Relaxed surfaces of Ta28O33 (Cmmm)

Miller indices refer to the conventional cell with roughly a = 4.2 Å, b = 88.6 Å, c = 4.2 Å. A slab's termination, or an adsorbate's site, needn't be the most stable one. Unless it was free, the lattice is the bulk crystal's, which may come from another functional.

A (130) slab (99 O and 84 Ta atoms), relaxed in r2SCAN:
183
Lattice="4.1505 0 0 0 44.6804 0 0 0 27.3629" pbc="T T F"
O 2.075 29.973 7.362
Ta 0 29.853 7.56
O 2.075 10.586 7.664
O 0 27.873 7.684
O 0 12.7 7.943
O 2.075 25.869 8.036
O 2.075 40.726 8.007
O 0 42.7 7.965
Ta 0 10.725 8.12
Ta 0 25.818 8.185
Ta 0 40.72 8.156
O 2.075 21.565 8.302
O 0 38.663 8.312
O 2.075 6.61 8.367
O 0 23.771 8.428
Ta 2.075 8.717 8.473
O 2.075 36.636 8.61
Ta 0 21.591 8.7
Ta 0 6.685 8.776
Ta 0 36.6 8.76
O 2.075 17.508 8.877
Ta 2.075 19.629 8.984
O 0 34.558 8.976
O 2.075 2.595 9.125
Ta 2.075 4.625 9.138
O 2.075 32.495 9.203
Ta 0 17.542 9.279
Ta 0 32.442 9.282
Ta 2.075 30.444 9.379
O 0 0.627 9.493
Ta 0 2.619 9.528
Ta 2.075 15.514 9.613
Ta 0 13.543 9.662
O 2.075 13.502 9.694
Ta 0 28.277 9.721
Ta 0 43.441 9.695
O 2.075 43.164 9.819
O 2.075 28.316 9.881
Ta 2.075 41.096 10.014
O 0 11.254 10.071
Ta 2.075 26.175 10.069
Ta 0 39.048 10.336
Ta 0 9.132 10.357
Ta 0 24.269 10.405
O 2.075 8.998 10.484
O 2.075 24.183 10.506
O 2.075 39.02 10.475
O 0 22.056 10.638
Ta 2.075 36.907 10.638
O 0 7.046 10.785
Ta 0 19.938 10.905
O 2.075 19.827 11.007
Ta 0 35.005 10.992
Ta 0 4.931 11.082
O 2.075 5.023 11.117
O 2.075 34.924 11.094
O 0 17.853 11.292
O 0 32.81 11.292
O 0 2.872 11.426
Ta 0 15.711 11.558
O 2.075 15.843 11.613
O 2.075 30.619 11.555
Ta 0 30.71 11.587
O 0 43.49 11.825
O 0 13.636 11.853
O 0 28.594 11.869
O 2.075 11.485 12.129
O 2.075 41.433 12.108
Ta 0 41.468 12.148
Ta 0 11.401 12.206
O 2.075 26.601 12.187
Ta 0 26.487 12.261
Ta 2.075 9.489 12.539
O 0 39.329 12.45
O 0 24.384 12.555
O 2.075 22.237 12.729
O 2.075 7.355 12.816
Ta 0 22.157 12.818
Ta 0 37.233 12.837
O 2.075 37.341 12.759
Ta 0 7.301 12.902
Ta 2.075 20.239 13.103
Ta 2.075 5.238 13.225
O 0 35.139 13.154
O 2.075 18.126 13.338
Ta 0 18.131 13.421
Ta 0 32.922 13.419
O 2.075 33.017 13.41
O 2.075 3.207 13.462
Ta 0 3.107 13.552
Ta 2.075 30.998 13.634
O 0 1.178 13.681
Ta 2.075 16.039 13.729
Ta 0 43.93 13.811
Ta 0 14.115 13.944
Ta 0 28.906 13.942
O 2.075 43.83 13.901
O 2.075 14.02 13.953
O 2.075 28.91 14.025
Ta 2.075 41.799 14.138
O 0 11.897 14.209
Ta 2.075 26.798 14.26
Ta 0 9.804 14.526
Ta 0 24.88 14.545
Ta 0 39.735 14.461
O 2.075 39.681 14.547
O 2.075 9.695 14.604
O 2.075 24.799 14.634
O 0 22.652 14.808
Ta 2.075 37.547 14.824
O 0 7.708 14.913
Ta 0 20.549 15.102
Ta 0 5.569 15.215
O 2.075 20.436 15.175
Ta 0 35.636 15.157
O 2.075 35.552 15.234
O 2.075 5.603 15.255
O 0 3.547 15.538
O 0 18.443 15.493
O 0 33.4 15.51
O 2.075 31.193 15.75
Ta 0 16.327 15.776
O 2.075 16.418 15.808
Ta 0 31.326 15.805
O 0 44.165 15.937
O 0 14.227 16.071
O 0 29.184 16.071
O 2.075 42.013 16.246
O 2.075 12.113 16.269
Ta 0 42.106 16.28
Ta 0 12.032 16.371
O 2.075 27.21 16.356
Ta 0 27.098 16.458
O 0 39.991 16.578
Ta 2.075 10.13 16.724
O 0 24.981 16.725
O 2.075 8.017 16.888
O 2.075 22.854 16.857
O 2.075 38.039 16.879
Ta 0 7.988 17.027
Ta 0 22.767 16.957
Ta 0 37.905 17.006
Ta 2.075 5.94 17.349
Ta 2.075 20.861 17.294
O 0 35.783 17.292
O 2.075 3.873 17.544
O 2.075 18.721 17.481
Ta 0 18.76 17.642
Ta 0 3.596 17.668
Ta 2.075 31.523 17.75
Ta 0 33.494 17.701
O 2.075 33.534 17.669
Ta 0 44.418 17.835
O 0 1.729 17.87
Ta 2.075 16.593 17.984
Ta 0 14.594 18.08
Ta 0 29.494 18.084
O 2.075 14.542 18.16
Ta 2.075 42.411 18.225
O 2.075 44.442 18.238
O 0 12.478 18.387
Ta 2.075 27.407 18.379
O 2.075 29.528 18.486
Ta 0 10.436 18.603
Ta 0 40.352 18.587
Ta 0 25.445 18.663
O 2.075 10.401 18.752
O 0 23.265 18.935
Ta 2.075 38.32 18.89
O 2.075 40.427 18.996
O 0 8.374 19.051
O 2.075 25.472 19.061
Ta 0 6.317 19.207
Ta 0 21.218 19.178
Ta 0 36.311 19.243
O 2.075 21.168 19.327
O 0 4.337 19.398
O 2.075 6.311 19.355
O 0 34.337 19.42
O 0 19.163 19.679
O 2.075 36.451 19.699
Ta 0 17.183 19.803
O 2.075 17.063 20.001

A (021) slab (99 O and 84 Ta atoms), relaxed in r2SCAN with the first 67 atoms held:
183
Lattice="4.1888 0 0 2.0944 44.4307 0 0 0 27.1803" pbc="T T F"
Ta 4.189 30.978 11.373
O 2.094 31.166 11.39
O 4.189 9.754 11.466
O 4.189 33.215 11.582
Ta 2.094 33.41 11.601
O 2.094 12.008 11.677
Ta 4.189 35.334 11.781
Ta 2.094 14.032 11.867
O 4.189 14.143 11.877
Ta 2.094 37.526 11.987
O 4.189 37.453 11.98
O 2.094 16.161 12.067
Ta 4.189 39.615 12.183
O 4.189 18.178 12.256
Ta 2.094 18.29 12.266
O 4.189 41.635 12.372
Ta 2.094 41.753 12.383
O 2.094 20.313 12.456
O 2.094 43.655 12.562
Ta 4.189 1.127 12.74
O 4.189 22.567 12.668
O 2.094 1.244 12.751
Ta 2.094 3.265 12.941
Ta 4.189 24.59 12.858
O 2.094 24.702 12.868
O 2.094 5.427 13.144
Ta 4.189 5.354 13.137
O 4.189 26.719 13.057
O 2.094 28.736 13.247
Ta 2.094 7.545 13.343
Ta 4.189 28.848 13.257
O 4.189 30.871 13.447
Ta 4.189 9.47 13.523
O 2.094 9.665 13.542
O 4.189 11.714 13.734
O 2.094 33.126 13.658
Ta 2.094 11.902 13.751
Ta 2.094 35.155 13.849
Ta 4.189 13.83 13.932
O 4.189 35.265 13.859
O 2.094 37.279 14.048
Ta 2.094 15.966 14.133
O 4.189 15.967 14.133
O 4.189 39.344 14.242
Ta 2.094 39.416 14.249
Ta 4.189 18.103 14.333
O 2.094 41.445 14.439
Ta 2.094 20.03 14.514
O 4.189 20.218 14.532
O 2.094 22.274 14.725
Ta 4.189 22.462 14.742
O 4.189 1.047 14.817
Ta 2.094 24.389 14.923
O 2.094 3.148 15.014
Ta 4.189 3.076 15.008
O 2.094 26.525 15.123
Ta 4.189 26.526 15.124
O 4.189 5.213 15.208
Ta 2.094 28.663 15.324
O 2.094 7.227 15.397
Ta 4.189 7.337 15.408
Ta 4.189 30.59 15.505
O 2.094 30.778 15.522
O 4.189 9.367 15.598
O 4.189 32.827 15.715
Ta 2.094 33.023 15.733
O 2.094 11.621 15.809
O 4.189 33.924 7.162
O 4.189 38.003 7.495
O 2.094 12.466 7.6
Ta 2.094 33.968 7.603
O 4.189 14.481 7.714
Ta 4.189 35.894 7.702
Ta 2.094 14.419 7.82
Ta 2.094 37.96 7.848
O 2.094 16.525 7.884
O 4.189 42.086 8.022
O 4.189 18.565 8.1
Ta 4.189 40.056 8.098
Ta 2.094 18.601 8.205
O 2.094 44.095 8.24
O 2.094 1.697 8.381
O 2.094 20.538 8.385
Ta 2.094 42.132 8.389
O 4.189 23.1 8.627
Ta 4.189 1.554 8.733
O 2.094 5.844 8.663
O 2.094 25.091 8.71
Ta 2.094 3.679 8.843
Ta 4.189 25.038 8.808
O 4.189 27.137 8.885
Ta 4.189 5.762 9.008
O 2.094 29.182 9.101
Ta 2.094 7.891 9.243
O 2.094 10.015 9.226
Ta 4.189 29.229 9.225
O 4.189 31.162 9.387
Ta 4.189 9.813 9.524
Ta 2.094 12.303 9.539
O 2.094 33.538 9.472
O 4.189 12.061 9.607
Ta 2.094 35.634 9.636
Ta 4.189 14.231 9.729
O 4.189 35.739 9.721
Ta 2.094 16.354 9.918
O 2.094 37.727 9.882
O 4.189 16.335 10.055
Ta 4.189 18.473 10.127
O 4.189 39.74 10.083
Ta 2.094 39.842 10.054
Ta 2.094 20.428 10.312
O 2.094 41.934 10.297
O 4.189 20.594 10.412
Ta 4.189 22.848 10.54
O 4.189 1.383 10.647
O 2.094 22.668 10.607
Ta 2.094 24.804 10.72
Ta 4.189 3.48 10.798
O 2.094 3.562 10.854
Ta 4.189 26.921 10.913
O 4.189 5.591 11.04
O 2.094 26.915 11.05
Ta 2.094 29.045 11.126
O 2.094 7.586 11.244
Ta 4.189 7.691 11.199
O 4.189 13.788 16.037
Ta 4.189 34.938 15.978
O 4.189 37.041 16.047
Ta 2.094 13.674 16.078
O 2.094 15.781 16.246
Ta 2.094 37.11 16.151
O 4.189 17.767 16.415
Ta 4.189 39.147 16.368
Ta 2.094 17.883 16.478
O 4.189 41.206 16.474
Ta 2.094 41.389 16.542
O 2.094 19.957 16.623
O 2.094 43.281 16.608
O 4.189 22.108 16.808
Ta 4.189 0.723 16.898
O 2.094 0.913 16.869
O 2.094 24.306 17.03
Ta 2.094 2.956 17.141
Ta 4.189 24.177 17.059
O 2.094 5.09 17.222
O 4.189 26.283 17.234
Ta 4.189 5 17.31
O 2.094 28.274 17.394
Ta 2.094 7.168 17.543
Ta 4.189 28.39 17.482
O 4.189 30.479 17.629
Ta 4.189 9.087 17.715
O 2.094 9.33 17.66
O 2.094 32.806 17.742
Ta 2.094 11.568 17.754
Ta 2.094 34.714 17.874
Ta 4.189 13.487 18.048
O 4.189 34.807 18.003
O 4.189 11.361 18.052
O 2.094 36.836 18.207
Ta 2.094 15.585 18.262
Ta 2.094 38.851 18.281
O 2.094 40.811 18.342
O 4.189 38.865 18.388
Ta 4.189 17.683 18.46
Ta 2.094 19.61 18.546
O 4.189 15.553 18.616
O 4.189 0.955 18.776
Ta 4.189 22.065 18.757
O 4.189 19.804 18.978
Ta 2.094 23.963 19.043
Ta 4.189 2.893 19.078
O 2.094 21.792 19.143
O 2.094 2.86 19.179
Ta 4.189 26.081 19.256
O 4.189 4.887 19.381
Ta 2.094 28.125 19.424
Ta 4.189 7.026 19.452
Ta 4.189 30.066 19.504
O 2.094 6.917 19.557
O 2.094 25.992 19.603
O 4.189 8.944 19.685
O 2.094 30.101 19.948

A (021) slab (99 O and 84 Ta atoms), relaxed in r2SCAN with the first 65 atoms held:
183
Lattice="4.1888 0 0 2.0944 44.4307 0 0 0 27.1042" pbc="T T F"
Ta 2.094 20.03 11.372
O 4.189 20.218 11.389
O 2.094 22.274 11.582
Ta 4.189 22.462 11.6
O 4.189 1.047 11.675
Ta 2.094 24.389 11.781
O 2.094 3.148 11.872
Ta 4.189 3.076 11.865
O 2.094 26.525 11.981
Ta 4.189 26.526 11.981
O 4.189 5.213 12.066
Ta 2.094 28.663 12.182
O 2.094 7.227 12.255
Ta 4.189 7.337 12.265
Ta 4.189 30.59 12.363
O 2.094 30.778 12.38
O 4.189 9.367 12.456
O 4.189 32.827 12.572
Ta 2.094 33.023 12.591
O 2.094 11.621 12.667
Ta 4.189 34.947 12.771
Ta 2.094 13.644 12.857
O 4.189 13.756 12.867
Ta 2.094 37.138 12.977
O 4.189 37.065 12.97
O 2.094 15.773 13.057
O 4.189 17.79 13.246
Ta 4.189 39.227 13.173
Ta 2.094 17.902 13.257
O 2.094 19.925 13.446
O 4.189 41.248 13.363
Ta 2.094 41.365 13.374
O 2.094 43.268 13.552
Ta 4.189 0.739 13.731
O 2.094 0.857 13.742
O 4.189 22.179 13.658
Ta 4.189 24.202 13.848
Ta 2.094 2.877 13.931
O 2.094 24.314 13.858
O 4.189 26.331 14.047
O 2.094 5.04 14.134
Ta 4.189 4.966 14.127
O 2.094 28.349 14.237
Ta 4.189 28.46 14.247
Ta 2.094 7.158 14.333
O 4.189 30.484 14.437
Ta 4.189 9.082 14.513
O 2.094 9.278 14.532
O 2.094 32.738 14.649
O 4.189 11.327 14.724
Ta 2.094 11.514 14.742
Ta 2.094 34.767 14.839
O 4.189 34.878 14.849
Ta 4.189 13.442 14.922
O 2.094 36.891 15.038
Ta 2.094 15.578 15.123
O 4.189 15.579 15.123
Ta 2.094 39.029 15.239
O 4.189 38.957 15.232
Ta 4.189 17.716 15.323
O 2.094 41.057 15.429
Ta 2.094 19.642 15.504
O 4.189 19.83 15.522
O 2.094 21.886 15.715
Ta 4.189 22.075 15.732
O 2.094 22.949 7.159
O 2.094 27.058 7.501
Ta 4.189 22.983 7.602
O 2.094 3.557 7.733
Ta 2.094 24.925 7.681
O 4.189 1.601 7.79
Ta 4.189 26.97 7.848
Ta 4.189 3.586 7.865
O 4.189 5.6 7.907
O 2.094 31.261 7.964
O 2.094 7.64 8.106
Ta 2.094 29.087 8.062
O 4.189 33.243 8.135
Ta 4.189 7.743 8.223
Ta 4.189 30.982 8.346
O 4.189 9.643 8.364
O 4.189 37.457 8.47
O 2.094 12.16 8.621
Ta 2.094 33.438 8.563
O 4.189 14.149 8.708
Ta 4.189 35.354 8.662
Ta 2.094 14.093 8.802
Ta 2.094 37.469 8.844
O 2.094 16.194 8.886
O 4.189 41.544 8.918
O 4.189 18.236 9.1
Ta 4.189 39.524 9.074
Ta 2.094 18.284 9.224
Ta 2.094 41.554 9.339
O 2.094 20.217 9.387
O 2.094 43.535 9.386
O 4.189 22.573 9.477
Ta 4.189 0.972 9.562
Ta 4.189 24.662 9.623
O 2.094 1.246 9.67
Ta 2.094 3.319 9.748
O 2.094 24.778 9.711
O 4.189 26.768 9.871
Ta 4.189 5.36 9.962
Ta 4.189 28.875 10.046
O 2.094 5.43 10.067
Ta 2.094 7.546 10.129
O 2.094 28.745 10.075
Ta 4.189 9.478 10.328
O 4.189 30.943 10.297
O 2.094 9.662 10.419
Ta 2.094 11.911 10.537
O 2.094 33.093 10.485
O 4.189 11.726 10.604
Ta 2.094 35.172 10.637
Ta 4.189 13.86 10.717
O 4.189 35.284 10.697
Ta 2.094 15.976 10.913
O 2.094 37.263 10.869
O 4.189 15.97 11.05
Ta 2.094 39.379 11.033
Ta 4.189 18.099 11.125
O 4.189 39.277 11.073
O 2.094 41.454 11.268
O 4.189 0.651 15.836
O 2.094 2.827 16.031
Ta 2.094 24.006 15.979
Ta 4.189 2.726 16.071
O 2.094 26.135 16.054
O 4.189 4.842 16.235
Ta 4.189 26.128 16.191
O 2.094 6.82 16.407
Ta 2.094 28.244 16.387
Ta 4.189 6.932 16.467
O 2.094 30.378 16.5
O 4.189 9.011 16.619
Ta 4.189 30.193 16.567
O 4.189 32.442 16.686
O 2.094 11.162 16.808
Ta 2.094 32.626 16.776
O 4.189 13.359 17.029
Ta 4.189 34.558 16.975
O 4.189 36.674 17.037
Ta 2.094 13.23 17.059
Ta 2.094 36.744 17.142
O 2.094 15.336 17.233
O 4.189 17.326 17.393
Ta 4.189 38.785 17.356
O 4.189 40.858 17.434
Ta 2.094 17.442 17.481
Ta 2.094 41.133 17.542
O 2.094 19.532 17.628
O 4.189 21.888 17.718
O 2.094 43 17.718
Ta 4.189 0.551 17.765
Ta 4.189 23.821 17.88
Ta 2.094 2.58 18.03
O 2.094 23.868 18.004
O 2.094 0.56 18.187
O 4.189 25.91 18.219
Ta 4.189 4.635 18.26
Ta 4.189 28.011 18.302
Ta 2.094 6.75 18.443
O 2.094 27.956 18.396
Ta 4.189 8.666 18.542
O 4.189 29.945 18.483
O 2.094 4.647 18.635
O 2.094 32.462 18.74
Ta 2.094 11.123 18.758
Ta 2.094 34.361 18.881
O 2.094 8.861 18.969
Ta 4.189 13.017 19.042
O 4.189 34.464 18.998
O 4.189 10.844 19.14
O 2.094 36.504 19.198
Ta 2.094 38.518 19.24
Ta 2.094 15.134 19.256
O 2.094 40.503 19.314
Ta 4.189 17.18 19.423
O 4.189 38.547 19.372
Ta 2.094 19.121 19.502
O 4.189 15.047 19.603
O 4.189 19.156 19.945

A (001) slab (99 O and 84 Ta atoms), relaxed in r2SCAN with the first 61 atoms held:
183
Lattice="4.1888 0 0 2.0944 44.2365 0 0 0 25.2763" pbc="T T F"
O 0 0 11.601
Ta 4.189 1.911 11.601
O 2.094 2.029 11.601
Ta 2.094 4.058 11.601
O 2.094 6.23 11.601
Ta 4.189 6.156 11.601
Ta 2.094 8.357 11.601
Ta 4.189 10.29 11.601
O 2.094 10.487 11.601
O 4.189 12.545 11.601
Ta 2.094 12.733 11.601
Ta 4.189 14.669 11.601
Ta 2.094 16.815 11.601
O 4.189 16.816 11.601
Ta 4.189 18.962 11.601
Ta 2.094 20.897 11.601
O 4.189 21.086 11.601
O 2.094 23.151 11.601
Ta 4.189 23.34 11.601
Ta 2.094 25.275 11.601
O 2.094 27.421 11.601
Ta 4.189 27.421 11.601
Ta 2.094 29.567 11.601
Ta 4.189 31.503 11.601
O 2.094 31.692 11.601
O 4.189 33.75 11.601
Ta 2.094 33.946 11.601
Ta 4.189 35.879 11.601
O 4.189 38.006 11.601
Ta 2.094 38.08 11.601
Ta 4.189 40.179 11.601
O 4.189 42.208 11.601
Ta 2.094 42.326 11.601
O 4.189 2.025 13.676
O 2.094 4.135 13.676
Ta 4.189 4.063 13.676
O 4.189 6.21 13.676
O 2.094 8.232 13.676
Ta 4.189 8.343 13.676
O 4.189 10.381 13.676
O 2.094 12.645 13.676
Ta 2.094 14.677 13.676
O 4.189 14.79 13.676
O 2.094 16.816 13.676
O 4.189 18.842 13.676
Ta 2.094 18.954 13.676
O 2.094 20.986 13.676
O 4.189 23.25 13.676
Ta 4.189 25.282 13.676
O 2.094 25.395 13.676
O 4.189 27.42 13.676
O 2.094 29.447 13.676
Ta 4.189 29.559 13.676
O 4.189 31.591 13.676
O 2.094 33.855 13.676
Ta 2.094 35.893 13.676
O 4.189 36.005 13.676
O 2.094 38.027 13.676
O 4.189 40.101 13.676
Ta 2.094 40.174 13.676
O 2.094 42.211 13.676
O 2.094 6.228 7.1
O 2.094 10.491 7.148
O 4.189 12.518 7.144
O 4.189 16.812 7.102
O 4.189 21.102 7.141
O 2.094 23.135 7.141
O 2.094 27.424 7.102
O 2.094 31.719 7.144
O 4.189 33.746 7.148
O 4.189 38.009 7.1
O 2.094 2.053 7.219
O 4.189 42.184 7.219
O 0 0 7.269
Ta 4.189 14.685 7.444
Ta 4.189 18.939 7.445
Ta 2.094 25.297 7.445
Ta 2.094 29.552 7.444
Ta 2.094 4.074 7.475
Ta 4.189 6.178 7.462
Ta 2.094 8.328 7.462
Ta 2.094 16.812 7.465
Ta 4.189 27.425 7.465
Ta 4.189 35.908 7.462
Ta 2.094 38.058 7.462
Ta 4.189 40.163 7.475
Ta 4.189 1.942 7.579
Ta 4.189 10.27 7.555
Ta 2.094 12.738 7.557
Ta 2.094 20.885 7.555
Ta 4.189 23.352 7.555
Ta 4.189 31.499 7.557
Ta 2.094 33.967 7.555
Ta 2.094 42.295 7.579
Ta 4.189 4.074 9.442
Ta 4.189 8.317 9.44
Ta 2.094 14.688 9.433
Ta 2.094 18.939 9.434
Ta 4.189 25.298 9.434
Ta 4.189 29.549 9.433
Ta 2.094 35.919 9.44
Ta 2.094 40.162 9.442
O 4.189 1.971 9.499
O 2.094 4.158 9.493
O 4.189 6.205 9.492
O 2.094 8.214 9.5
O 4.189 10.405 9.501
O 2.094 12.606 9.504
O 4.189 14.803 9.491
O 2.094 16.813 9.483
O 4.189 18.823 9.49
O 2.094 21.02 9.501
O 4.189 23.216 9.501
O 2.094 25.414 9.49
O 4.189 27.423 9.483
O 2.094 29.433 9.491
O 4.189 31.63 9.504
O 2.094 33.832 9.501
O 4.189 36.023 9.5
O 2.094 38.032 9.492
O 4.189 40.078 9.493
O 2.094 42.265 9.499
O 0 0 15.662
O 2.094 2.079 15.725
O 2.094 6.264 15.691
O 2.094 10.498 15.722
O 4.189 12.56 15.733
O 4.189 16.82 15.695
O 4.189 21.081 15.73
O 2.094 23.155 15.73
O 2.094 27.417 15.695
O 2.094 31.677 15.733
O 4.189 33.739 15.722
O 4.189 37.973 15.691
O 4.189 42.158 15.725
Ta 4.189 1.89 15.776
Ta 2.094 4.138 15.813
Ta 4.189 6.185 15.783
Ta 2.094 8.37 15.822
Ta 4.189 10.306 15.793
Ta 2.094 12.737 15.818
Ta 4.189 14.691 15.828
Ta 2.094 16.818 15.827
Ta 4.189 18.949 15.826
Ta 2.094 20.907 15.813
Ta 4.189 23.329 15.813
Ta 2.094 25.288 15.826
Ta 4.189 27.418 15.827
Ta 2.094 29.545 15.828
Ta 4.189 31.499 15.818
Ta 2.094 33.93 15.793
Ta 4.189 35.867 15.822
Ta 2.094 38.052 15.783
Ta 4.189 40.098 15.813
Ta 2.094 42.347 15.776
O 4.189 2.295 17.621
O 2.094 41.942 17.621
Ta 4.189 4.253 17.748
Ta 4.189 8.408 17.743
O 2.094 20.856 17.746
O 4.189 23.38 17.746
Ta 2.094 35.829 17.743
Ta 2.094 39.984 17.748
O 2.094 4.225 17.848
O 2.094 8.29 17.845
O 4.189 10.308 17.768
O 2.094 12.792 17.751
Ta 2.094 14.73 17.756
Ta 2.094 18.915 17.75
Ta 4.189 25.321 17.75
Ta 4.189 29.507 17.756
O 4.189 31.445 17.751
O 2.094 33.928 17.768
O 4.189 35.946 17.845
O 4.189 40.011 17.848
O 4.189 6.258 17.856
O 4.189 14.782 17.853
O 2.094 16.823 17.875
O 4.189 18.864 17.851
O 2.094 25.373 17.851
O 4.189 27.413 17.875
O 2.094 29.455 17.853
O 2.094 37.978 17.856
